Relaxed structures from a DFT study of interstitial O at the (211) twin boundary in C11b WSi2

They can include metastable forms and reference structures, such as a clean host or a free molecule. Learned potentials proposed many of the starting structures, and made any amorphous part.

A slab (OSi108W54), relaxed in r2SCAN with the first 27 atoms held:
163
Lattice="9.3358 3.9674 0 -2.8725 7.9348 0 0 0 38.05" pbc="T T F"
Si 0.029 4.459 16.328
Si 7.211 4.459 16.328
Si 2.183 8.426 16.328
W 5.057 3.091 16.752
W 0.03 7.058 16.752
W 7.212 7.058 16.752
Si 2.868 1.698 17.099
Si 5.023 5.665 17.099
Si 7.177 9.633 17.099
W 0.805 2.892 18.322
Si 3.208 4.113 18.301
Si 0.98 5.388 18.327
Si 8.161 5.387 18.327
W 2.959 6.859 18.322
Si -1.819 8.081 18.301
Si 5.363 8.081 18.301
Si 3.134 9.355 18.327
W 5.113 10.826 18.322
Si 2.838 1.694 19.545
Si 4.993 5.662 19.545
Si 7.147 9.629 19.545
W 5.024 3.082 19.888
W -0.003 7.05 19.888
W 7.179 7.05 19.888
Si 0.002 4.45 20.311
Si 7.183 4.449 20.311
Si 2.156 8.417 20.311
O 6.829 3.425 5.555
Si 1.227 6.322 6.488
Si 3.402 10.085 6.454
Si -0.848 2.352 6.552
W 6.483 4.754 6.985
W 1.388 8.777 7.045
W -0.737 4.804 7.066
Si 4.258 3.482 7.417
Si -0.761 7.446 7.42
Si 6.425 7.422 7.417
Si 4.348 5.964 7.811
Si 6.485 9.938 7.843
Si 2.17 2.011 7.855
W 0.012 0.664 8.376
W 2.165 4.631 8.361
W 4.33 8.594 8.354
Si 7.202 3.204 8.739
Si 2.183 7.172 8.721
Si 0.034 3.209 8.755
Si 0.009 5.774 9.275
Si 7.191 5.781 9.278
Si 2.154 9.737 9.264
W 5.047 4.37 9.768
W 0.016 8.33 9.787
W 7.19 8.333 9.783
Si 2.887 2.959 10.201
Si -2.143 6.925 10.203
Si 5.035 6.924 10.197
Si 2.888 5.506 10.641
Si 5.039 9.472 10.644
Si 0.735 1.535 10.653
W 0.739 4.107 11.158
W 7.918 4.107 11.156
W 2.89 8.076 11.151
Si 5.769 2.707 11.616
Si 0.744 6.672 11.622
Si 7.923 6.674 11.624
Si -1.42 5.253 12.09
Si 5.762 5.253 12.087
Si 0.735 9.22 12.09
W 3.61 3.85 12.563
W -1.417 7.814 12.569
W 5.763 7.815 12.567
Si 1.464 2.45 13.049
Si 3.618 6.418 13.045
Si 5.772 10.386 13.048
Si 1.45 4.996 13.473
Si 8.629 4.995 13.471
Si 3.602 8.963 13.468
W -0.698 3.582 13.982
W 6.482 3.581 13.98
W 1.457 7.549 13.981
Si 4.334 2.187 14.457
Si -0.693 6.153 14.457
Si 6.487 6.154 14.457
Si 4.302 4.723 14.888
Si -0.725 8.69 14.889
Si 6.456 8.69 14.889
W 2.159 3.326 15.372
W 4.313 7.293 15.371
W 6.468 11.261 15.372
Si 0.05 1.916 15.871
Si 2.205 5.884 15.871
Si 4.358 9.852 15.869
Si 0.023 1.91 20.77
Si 2.178 5.877 20.77
Si 4.332 9.844 20.77
W 2.13 3.317 21.281
W 4.284 7.284 21.281
W 6.439 11.252 21.281
Si 4.271 4.713 21.75
Si -0.756 8.68 21.751
Si 6.425 8.68 21.751
Si 4.302 2.176 22.184
Si -0.724 6.143 22.185
Si 6.457 6.143 22.184
W -0.732 3.572 22.658
W 6.449 3.572 22.658
W 1.422 7.539 22.658
Si 1.415 4.989 23.167
Si 8.597 4.989 23.167
Si 3.57 8.957 23.167
Si 1.432 2.444 23.589
Si 3.586 6.411 23.589
Si 5.74 10.379 23.589
W 3.581 3.842 24.088
W -1.446 7.809 24.088
W 5.735 7.809 24.089
Si -1.451 5.24 24.561
Si 5.731 5.24 24.561
Si 0.704 9.207 24.561
Si 5.731 2.699 25.028
Si 0.705 6.667 25.028
Si 7.886 6.667 25.028
W 0.702 4.1 25.479
W 7.883 4.1 25.479
W 2.856 8.068 25.479
Si 0.706 1.536 25.962
Si 2.861 5.504 25.962
Si 5.015 9.471 25.962
Si 2.862 2.953 26.434
Si -2.164 6.92 26.434
Si 5.017 6.92 26.434
W 5.015 4.356 26.901
W -0.012 8.323 26.901
W 7.17 8.323 26.901
Si -0.02 5.754 27.41
Si 7.161 5.754 27.41
Si 2.134 9.722 27.41
Si -0.021 3.212 27.859
Si 7.161 3.212 27.859
Si 2.134 7.179 27.859
W -0.019 0.648 28.268
W 2.135 4.615 28.268
W 4.289 8.582 28.268
Si 2.126 2.059 28.782
Si 4.28 6.027 28.782
Si 6.435 9.994 28.782
Si 4.305 3.453 29.322
Si -0.722 7.421 29.322
Si 6.459 7.421 29.322
W -0.747 4.879 29.694
W 6.434 4.879 29.694
W 1.408 8.846 29.694
Si -0.728 2.256 30.21
Si 1.426 6.223 30.21
Si 3.581 10.191 30.21
Si 1.368 3.744 30.64
Si 8.55 3.744 30.64
Si 3.523 7.712 30.64
W 1.396 1.102 30.996
W 3.55 5.069 30.996
W 5.705 9.037 30.996
Si 3.357 2.615 31.56
Si -1.67 6.582 31.56
Si 5.511 6.582 31.56

A slab (OSi108W54), relaxed in r2SCAN with the first 27 atoms held:
163
Lattice="9.3358 3.9674 0 -2.8725 7.9348 0 0 0 38.05" pbc="T T F"
Si 0.029 4.459 16.328
Si 7.211 4.459 16.328
Si 2.183 8.426 16.328
W 5.057 3.091 16.752
W 0.03 7.058 16.752
W 7.212 7.058 16.752
Si 2.868 1.698 17.099
Si 5.023 5.665 17.099
Si 7.177 9.633 17.099
W 0.805 2.892 18.322
Si 3.208 4.113 18.301
Si 0.98 5.388 18.327
Si 8.161 5.387 18.327
W 2.959 6.859 18.322
Si -1.819 8.081 18.301
Si 5.363 8.081 18.301
Si 3.134 9.355 18.327
W 5.113 10.826 18.322
Si 2.838 1.694 19.545
Si 4.993 5.662 19.545
Si 7.147 9.629 19.545
W 5.024 3.082 19.888
W -0.003 7.05 19.888
W 7.179 7.05 19.888
Si 0.002 4.45 20.311
Si 7.183 4.449 20.311
Si 2.156 8.417 20.311
O 0.365 5.467 5.455
Si 1.467 6.308 6.423
Si 8.441 6.285 6.504
Si 3.41 10.294 6.5
W -0.682 4.813 6.956
W 6.446 4.829 7.062
W 1.453 8.767 7.054
Si 4.282 3.493 7.407
Si -0.737 7.521 7.439
Si 6.458 7.461 7.42
Si 2.194 2.029 7.827
Si 4.337 5.985 7.841
Si 6.512 9.934 7.816
W 0.015 0.666 8.368
W 2.169 4.646 8.36
W 4.335 8.599 8.357
Si 0.028 3.205 8.725
Si 7.222 3.207 8.728
Si 2.191 7.186 8.777
Si 0.002 5.777 9.245
Si 7.192 5.776 9.273
Si 2.167 9.747 9.266
W 5.045 4.362 9.78
W 0.016 8.337 9.784
W 7.208 8.338 9.781
Si 2.888 2.955 10.199
Si -2.139 6.928 10.194
Si 5.046 6.928 10.195
Si 0.732 1.542 10.649
Si 2.887 5.501 10.644
Si 5.048 9.475 10.643
W 0.737 4.109 11.155
W 7.92 4.107 11.157
W 2.896 8.075 11.153
Si 5.771 2.706 11.621
Si 0.743 6.672 11.617
Si 7.929 6.674 11.621
Si -1.416 5.256 12.088
Si 5.763 5.252 12.087
Si 0.739 9.221 12.093
W 3.613 3.848 12.57
W -1.416 7.818 12.567
W 5.765 7.817 12.562
Si 1.465 2.454 13.045
Si 3.62 6.419 13.046
Si 5.774 10.387 13.046
Si 1.45 4.995 13.468
Si 8.632 4.996 13.471
Si 3.606 8.964 13.473
W -0.699 3.582 13.983
W 6.486 3.582 13.982
W 1.458 7.549 13.98
Si 4.334 2.188 14.457
Si -0.692 6.154 14.458
Si 6.49 6.154 14.457
Si 4.303 4.723 14.889
Si -0.724 8.691 14.888
Si 6.457 8.69 14.888
W 2.159 3.327 15.373
W 4.315 7.293 15.371
W 6.469 11.261 15.372
Si 0.051 1.917 15.87
Si 2.205 5.884 15.87
Si 4.359 9.852 15.871
Si 0.023 1.91 20.77
Si 2.177 5.877 20.77
Si 4.332 9.844 20.77
W 2.13 3.317 21.281
W 4.284 7.284 21.281
W 6.438 11.252 21.281
Si 4.271 4.713 21.751
Si -0.756 8.68 21.751
Si 6.425 8.68 21.751
Si 4.302 2.176 22.185
Si -0.725 6.143 22.184
Si 6.457 6.143 22.184
W -0.733 3.572 22.658
W 6.449 3.572 22.658
W 1.422 7.539 22.658
Si 1.415 4.989 23.167
Si 8.596 4.989 23.167
Si 3.569 8.957 23.168
Si 1.431 2.444 23.589
Si 3.585 6.411 23.589
Si 5.74 10.379 23.589
W 3.58 3.842 24.089
W -1.447 7.809 24.089
W 5.734 7.809 24.088
Si -1.452 5.24 24.562
Si 5.73 5.24 24.562
Si 0.703 9.207 24.562
Si 5.731 2.699 25.029
Si 0.704 6.667 25.029
Si 7.885 6.667 25.029
W 0.701 4.101 25.479
W 7.882 4.1 25.479
W 2.855 8.068 25.479
Si 0.705 1.536 25.962
Si 2.859 5.504 25.962
Si 5.014 9.471 25.962
Si 2.861 2.953 26.434
Si -2.166 6.92 26.434
Si 5.016 6.921 26.434
W 5.014 4.356 26.901
W -0.013 8.323 26.901
W 7.169 8.323 26.901
Si -0.021 5.754 27.41
Si 7.16 5.754 27.41
Si 2.133 9.722 27.41
Si -0.022 3.212 27.859
Si 7.159 3.212 27.859
Si 2.132 7.179 27.859
W -0.021 0.648 28.268
W 2.134 4.615 28.268
W 4.288 8.583 28.268
Si 2.124 2.059 28.782
Si 4.279 6.027 28.782
Si 6.433 9.994 28.782
Si 4.303 3.454 29.322
Si -0.724 7.421 29.322
Si 6.458 7.421 29.322
W -0.748 4.879 29.694
W 6.433 4.879 29.694
W 1.406 8.846 29.694
Si -0.729 2.256 30.21
Si 1.425 6.223 30.21
Si 3.579 10.191 30.21
Si 1.367 3.745 30.641
Si 8.548 3.745 30.641
Si 3.521 7.712 30.641
W 1.394 1.102 30.997
W 3.549 5.069 30.997
W 5.703 9.037 30.997
Si 3.355 2.615 31.56
Si -1.672 6.582 31.56
Si 5.51 6.582 31.56

A slab (OSi108W54), relaxed in r2SCAN with the first 27 atoms held:
163
Lattice="9.3358 3.9674 0 -2.8725 7.9348 0 0 0 38.05" pbc="T T F"
Si 0.029 4.459 16.328
Si 7.211 4.459 16.328
Si 2.183 8.426 16.328
W 5.057 3.091 16.752
W 0.03 7.058 16.752
W 7.212 7.058 16.752
Si 2.868 1.698 17.099
Si 5.023 5.665 17.099
Si 7.177 9.633 17.099
W 0.805 2.892 18.322
Si 3.208 4.113 18.301
Si 0.98 5.388 18.327
Si 8.161 5.387 18.327
W 2.959 6.859 18.322
Si -1.819 8.081 18.301
Si 5.363 8.081 18.301
Si 3.134 9.355 18.327
W 5.113 10.826 18.322
Si 2.838 1.694 19.545
Si 4.993 5.662 19.545
Si 7.147 9.629 19.545
W 5.024 3.082 19.888
W -0.003 7.05 19.888
W 7.179 7.05 19.888
Si 0.002 4.45 20.311
Si 7.183 4.449 20.311
Si 2.156 8.417 20.311
Si 0.879 6.657 5.931
O 1.342 5.104 6.394
Si 8.446 6.311 6.535
Si 3.409 10.307 6.495
W 1.416 8.823 7.032
W -0.673 4.833 7.08
W 6.461 4.837 7.054
Si 4.288 3.501 7.43
Si -0.784 7.478 7.432
Si 6.456 7.489 7.394
Si 2.17 2.007 7.831
Si 4.341 5.984 7.848
Si 6.49 9.942 7.827
W 2.148 4.603 8.348
W 0 0.652 8.384
W 4.327 8.604 8.359
Si 7.211 3.204 8.725
Si 2.178 7.17 8.655
Si 0.014 3.17 8.771
Si 0.01 5.79 9.286
Si 7.178 5.778 9.278
Si 2.16 9.741 9.267
W 5.031 4.369 9.783
W 0.009 8.338 9.785
W 7.201 8.334 9.788
Si 2.878 2.956 10.188
Si -2.145 6.924 10.204
Si 5.032 6.929 10.187
Si 2.882 5.51 10.639
Si 5.04 9.475 10.643
Si 0.735 1.534 10.661
W 2.886 8.072 11.139
W 0.74 4.109 11.156
W 7.914 4.108 11.161
Si 5.766 2.703 11.62
Si 0.743 6.674 11.618
Si 7.922 6.671 11.626
Si -1.419 5.255 12.092
Si 5.758 5.256 12.089
Si 0.735 9.221 12.088
W 3.61 3.848 12.568
W -1.417 7.816 12.571
W 5.76 7.817 12.564
Si 3.616 6.418 13.044
Si 5.77 10.385 13.047
Si 1.464 2.45 13.051
Si 1.449 4.997 13.47
Si 8.628 4.995 13.472
Si 3.6 8.962 13.465
W -0.699 3.582 13.983
W 6.483 3.581 13.981
W 1.457 7.55 13.979
Si 4.332 2.187 14.456
Si -0.694 6.153 14.459
Si 6.487 6.154 14.457
Si 4.301 4.723 14.887
Si -0.726 8.69 14.89
Si 6.455 8.69 14.888
W 2.158 3.326 15.373
W 4.312 7.293 15.371
W 6.468 11.26 15.372
Si 0.05 1.917 15.871
Si 2.204 5.884 15.87
Si 4.357 9.852 15.868
Si 0.023 1.909 20.77
Si 2.178 5.877 20.77
Si 4.332 9.844 20.77
W 2.13 3.317 21.281
W 4.284 7.284 21.281
W 6.439 11.252 21.281
Si 4.271 4.712 21.751
Si -0.756 8.68 21.751
Si 6.426 8.68 21.751
Si 4.303 2.176 22.184
Si -0.724 6.143 22.184
Si 6.457 6.143 22.184
W -0.732 3.571 22.658
W 6.449 3.571 22.658
W 1.422 7.539 22.658
Si 1.416 4.989 23.167
Si 8.597 4.989 23.168
Si 3.57 8.956 23.168
Si 1.432 2.443 23.589
Si 3.586 6.411 23.589
Si 5.74 10.378 23.589
W 3.581 3.841 24.089
W -1.446 7.809 24.089
W 5.735 7.809 24.089
Si -1.451 5.239 24.562
Si 5.731 5.239 24.562
Si 0.704 9.206 24.562
Si 5.732 2.699 25.029
Si 0.705 6.666 25.029
Si 7.886 6.666 25.029
W 0.702 4.1 25.479
W 7.883 4.1 25.479
W 2.856 8.067 25.479
Si 0.706 1.536 25.962
Si 2.861 5.503 25.962
Si 5.015 9.47 25.962
Si 2.863 2.952 26.434
Si -2.164 6.92 26.434
Si 5.017 6.92 26.434
W 5.016 4.355 26.901
W -0.011 8.323 26.901
W 7.17 8.323 26.901
Si -0.02 5.753 27.41
Si 7.162 5.753 27.41
Si 2.135 9.721 27.41
Si -0.02 3.211 27.859
Si 7.161 3.211 27.859
Si 2.134 7.178 27.859
W -0.019 0.647 28.269
W 2.136 4.614 28.269
W 4.29 8.582 28.269
Si 2.126 2.058 28.783
Si 4.281 6.026 28.783
Si 6.435 9.993 28.783
Si 4.305 3.452 29.322
Si -0.722 7.42 29.322
Si 6.46 7.42 29.322
W -0.746 4.878 29.694
W 6.435 4.878 29.694
W 1.408 8.845 29.694
Si -0.727 2.255 30.21
Si 1.427 6.222 30.21
Si 3.581 10.19 30.21
Si 1.369 3.743 30.641
Si 8.55 3.743 30.641
Si 3.523 7.711 30.641
W 1.396 1.101 30.997
W 3.551 5.068 30.997
W 5.705 9.036 30.997
Si 3.357 2.614 31.56
Si -1.669 6.581 31.56
Si 5.512 6.581 31.56

A slab (OSi108W54), relaxed in r2SCAN with the first 27 atoms held:
163
Lattice="9.3358 3.9674 0 -2.8725 7.9348 0 0 0 38.05" pbc="T T F"
Si 0.029 4.459 16.328
Si 7.211 4.459 16.328
Si 2.183 8.426 16.328
W 5.057 3.091 16.752
W 0.03 7.058 16.752
W 7.212 7.058 16.752
Si 2.868 1.698 17.099
Si 5.023 5.665 17.099
Si 7.177 9.633 17.099
W 0.805 2.892 18.322
Si 3.208 4.113 18.301
Si 0.98 5.388 18.327
Si 8.161 5.387 18.327
W 2.959 6.859 18.322
Si -1.819 8.081 18.301
Si 5.363 8.081 18.301
Si 3.134 9.355 18.327
W 5.113 10.826 18.322
Si 2.838 1.694 19.545
Si 4.993 5.662 19.545
Si 7.147 9.629 19.545
W 5.024 3.082 19.888
W -0.003 7.05 19.888
W 7.179 7.05 19.888
Si 0.002 4.45 20.311
Si 7.183 4.449 20.311
Si 2.156 8.417 20.311
Si 1.235 6.332 6.493
Si 8.416 6.332 6.493
Si 3.389 10.3 6.493
W -0.726 4.819 7.056
W 6.456 4.819 7.056
W 1.429 8.786 7.057
Si 4.273 3.494 7.413
Si -0.754 7.461 7.413
Si 6.427 7.461 7.413
Si 2.177 2.005 7.845
Si 4.332 5.972 7.845
Si 6.486 9.94 7.845
W 0.003 0.66 8.36
W 2.158 4.627 8.36
W 4.312 8.594 8.36
Si 0.027 3.202 8.729
Si 7.209 3.202 8.729
Si 2.182 7.17 8.729
Si 0.004 5.776 9.273
Si 7.185 5.776 9.273
Si 2.158 9.743 9.273
W 5.041 4.364 9.783
W 0.014 8.331 9.784
W 7.195 8.332 9.783
Si 2.884 2.96 10.197
Si -2.143 6.927 10.197
Si 5.038 6.927 10.197
Si 0.731 1.537 10.644
Si 2.885 5.504 10.644
Si 5.039 9.472 10.644
W 0.737 4.106 11.154
W 7.918 4.106 11.154
W 2.891 8.074 11.154
Si 5.768 2.704 11.621
Si 0.741 6.671 11.621
Si 7.923 6.671 11.621
Si -1.421 5.253 12.089
Si 5.76 5.253 12.089
Si 0.733 9.22 12.089
W 3.608 3.848 12.566
W -1.419 7.816 12.566
W 5.762 7.816 12.566
Si 1.462 2.45 13.046
Si 3.616 6.417 13.046
Si 5.771 10.385 13.046
Si 1.447 4.995 13.47
Si 8.629 4.995 13.47
Si 3.602 8.962 13.47
W -0.699 3.582 13.981
W 6.482 3.582 13.981
W 1.455 7.549 13.981
Si 4.332 2.186 14.457
Si -0.695 6.153 14.457
Si 6.487 6.153 14.457
Si 4.301 4.723 14.888
Si -0.726 8.69 14.888
Si 6.455 8.69 14.888
W 2.158 3.325 15.371
W 4.312 7.293 15.371
W 6.467 11.26 15.371
Si 0.05 1.916 15.87
Si 2.204 5.884 15.87
Si 4.358 9.851 15.87
Si 0.023 1.909 20.769
Si 2.177 5.877 20.771
Si 4.331 9.843 20.77
W 2.129 3.316 21.282
W 4.283 7.283 21.282
W 6.438 11.251 21.281
Si 4.27 4.711 21.752
Si -0.756 8.679 21.75
Si 6.425 8.679 21.75
Si 4.301 2.175 22.185
Si -0.725 6.142 22.184
Si 6.456 6.142 22.183
W -0.732 3.57 22.658
W 6.447 3.57 22.658
W 1.42 7.538 22.659
Si 1.414 4.988 23.168
Si 8.597 4.987 23.165
Si 3.568 8.954 23.168
Si 1.431 2.442 23.589
Si 3.583 6.41 23.593
Si 5.74 10.376 23.588
W 3.578 3.84 24.093
W -1.446 7.807 24.089
W 5.734 7.807 24.087
Si -1.452 5.237 24.561
Si 5.729 5.237 24.558
Si 0.702 9.206 24.564
Si 5.728 2.697 25.029
Si 0.704 6.664 25.028
Si 7.885 6.663 25.023
W 0.702 4.098 25.483
W 7.881 4.096 25.476
W 2.852 8.064 25.481
Si 0.704 1.533 25.96
Si 2.855 5.5 25.978
Si 5.013 9.469 25.96
Si 2.857 2.953 26.44
Si -2.162 6.914 26.427
Si 5.016 6.921 26.429
W 5.011 4.355 26.902
W -0.009 8.323 26.911
W 7.169 8.319 26.895
Si -0.02 5.744 27.41
Si 7.164 5.755 27.399
Si 2.126 9.721 27.415
Si -0.012 3.207 27.863
Si 7.16 3.207 27.852
Si 2.128 7.18 27.86
W -0.021 0.635 28.255
W 2.137 4.61 28.299
W 4.276 8.589 28.269
Si 2.099 2.059 28.791
Si 4.292 6.041 28.775
Si 6.445 9.974 28.777
Si 4.294 3.477 29.288
Si -0.73 7.396 29.296
Si 6.47 7.427 29.322
W -0.713 4.863 29.697
W 6.448 4.884 29.676
W 1.386 8.873 29.743
Si -0.741 2.258 30.17
Si 1.436 6.287 30.212
Si 3.591 10.209 30.204
Si 8.544 3.716 30.615
Si 3.542 7.729 30.634
Si 1.359 3.95 30.913
W 1.315 1.068 30.979
W 3.587 5.119 30.981
W 5.7 9.043 30.999
Si -1.666 6.559 31.504
Si 3.597 2.686 31.571
Si 5.557 6.596 31.559
O 1.817 2.635 32.124
